Relaxed surfaces of CsBiCdTe3 (Cmcm)

Miller indices refer to the conventional cell with roughly a = 4.7 Å, b = 17.3 Å, c = 12.1 Å. A slab's termination, or an adsorbate's site, needn't be the most stable one. Unless it was free, the lattice is the bulk crystal's, which may come from another functional.

A (100) slab (10 Bi, 10 Cd, 10 Cs and 30 Te atoms), relaxed in r2SCAN+rVV10 with the first 12 atoms held:
60
Lattice="11.9012 0 0 0 16.6005 0 0 0 25.5521" pbc="T T F"
Bi 0 0 12.776
Bi 5.951 0 12.776
Te 2.975 1.033 12.776
Cs 8.926 4.197 12.776
Te 0.533 6.174 12.776
Te 5.418 6.174 12.776
Cd 2.975 7.575 12.776
Cd 8.926 9.026 12.776
Te 6.484 10.427 12.776
Te 11.368 10.427 12.776
Cs 2.975 12.404 12.776
Te 8.926 15.567 12.776
Cs 8.926 4.555 7.86
Cs 2.975 12.045 7.86
Te 2.975 0.634 7.962
Te 8.926 15.967 7.962
Te 0.474 6.144 8.222
Te 5.477 6.144 8.222
Te 6.425 10.456 8.222
Te 11.427 10.456 8.222
Cd 2.975 7.17 8.366
Cd 8.926 9.43 8.366
Bi 0 0 8.627
Bi 5.951 0 8.627
Cs 2.975 4.062 10.388
Te 8.926 7.307 10.413
Bi 0 8.3 10.371
Bi 5.951 8.3 10.371
Te 2.975 9.293 10.413
Cs 8.926 12.539 10.388
Cd 8.926 0.677 10.463
Cd 2.975 15.923 10.463
Te 6.463 2.164 10.55
Te 11.389 2.164 10.55
Te 0.512 14.437 10.55
Te 5.438 14.437 10.55
Te 6.463 2.164 15.002
Te 11.389 2.164 15.002
Te 0.512 14.437 15.002
Te 5.438 14.437 15.002
Cd 8.926 0.677 15.089
Te 8.926 7.307 15.139
Te 2.975 9.293 15.139
Cd 2.975 15.923 15.089
Cs 2.975 4.062 15.164
Bi 0 8.3 15.181
Bi 5.951 8.3 15.181
Cs 8.926 12.539 15.164
Bi 0 0 16.925
Bi 5.951 0 16.925
Cd 2.975 7.17 17.186
Cd 8.926 9.43 17.186
Te 0.474 6.144 17.33
Te 5.477 6.144 17.33
Te 6.425 10.456 17.33
Te 11.427 10.456 17.33
Te 2.975 0.634 17.59
Te 8.926 15.967 17.59
Cs 8.926 4.555 17.692
Cs 2.975 12.045 17.692

A (100) slab (16 Bi, 16 Cd, 16 Cs and 48 Te atoms), relaxed in r2SCAN+rVV10 with the first 24 atoms held:
96
Lattice="11.9012 0 0 0 16.6005 0 0 0 32.4311" pbc="T T F"
Cd 8.926 0.725 15.069
Te 6.484 2.127 15.069
Te 11.368 2.127 15.069
Cs 2.975 4.104 15.069
Te 8.926 7.267 15.069
Bi 0 8.3 15.069
Bi 5.951 8.3 15.069
Te 2.975 9.334 15.069
Cs 8.926 12.497 15.069
Te 0.533 14.474 15.069
Te 5.418 14.474 15.069
Cd 2.975 15.875 15.069
Bi 0 0 17.362
Bi 5.951 0 17.362
Te 2.975 1.033 17.362
Cs 8.926 4.197 17.362
Te 0.533 6.174 17.362
Te 5.418 6.174 17.362
Cd 2.975 7.575 17.362
Cd 8.926 9.026 17.362
Te 6.484 10.427 17.362
Te 11.368 10.427 17.362
Cs 2.975 12.404 17.362
Te 8.926 15.567 17.362
Te 2.975 0.615 7.945
Te 8.926 15.986 7.945
Cs 8.926 4.298 7.996
Cs 2.975 12.302 7.996
Te 0.464 6.136 8.272
Te 5.487 6.136 8.272
Te 6.414 10.464 8.272
Te 11.438 10.464 8.272
Cd 2.975 7.13 8.364
Cd 8.926 9.471 8.364
Bi 0 0 8.658
Bi 5.951 0 8.658
Cs 2.975 3.912 10.307
Bi 0 8.3 10.301
Bi 5.951 8.3 10.301
Cs 8.926 12.688 10.307
Te 8.926 7.32 10.381
Te 2.975 9.28 10.381
Cd 8.926 0.686 10.476
Te 6.481 2.172 10.539
Te 11.371 2.172 10.539
Te 0.531 14.428 10.539
Te 5.42 14.428 10.539
Cd 2.975 15.915 10.476
Cd 2.975 7.557 12.709
Cd 8.926 9.044 12.709
Te 2.975 1.02 12.763
Cs 8.926 4.322 12.751
Cs 2.975 12.278 12.751
Te 8.926 15.58 12.763
Te 0.541 6.171 12.889
Te 5.41 6.171 12.889
Te 6.492 10.43 12.889
Te 11.36 10.43 12.889
Bi 0 0 12.995
Bi 5.951 0 12.995
Bi 0 8.3 19.436
Bi 5.951 8.3 19.436
Te 6.492 2.129 19.542
Te 11.36 2.129 19.542
Te 0.541 14.471 19.542
Te 5.41 14.471 19.542
Cd 8.926 0.743 19.722
Cs 2.975 3.978 19.68
Te 8.926 7.28 19.668
Te 2.975 9.321 19.668
Cs 8.926 12.623 19.68
Cd 2.975 15.857 19.722
Te 0.531 6.128 21.892
Te 5.42 6.128 21.892
Te 6.481 10.472 21.892
Te 11.371 10.472 21.892
Cd 2.975 7.614 21.955
Cd 8.926 8.986 21.955
Bi 0 0 22.13
Bi 5.951 0 22.13
Te 2.975 0.98 22.05
Cs 8.926 4.388 22.124
Cs 2.975 12.213 22.124
Te 8.926 15.62 22.05
Bi 0 8.3 23.773
Bi 5.951 8.3 23.773
Cd 8.926 1.171 24.067
Cd 2.975 15.43 24.067
Te 6.414 2.164 24.159
Te 11.438 2.164 24.159
Te 0.464 14.437 24.159
Te 5.487 14.437 24.159
Cs 2.975 4.002 24.435
Cs 8.926 12.599 24.435
Te 8.926 7.686 24.486
Te 2.975 8.915 24.486
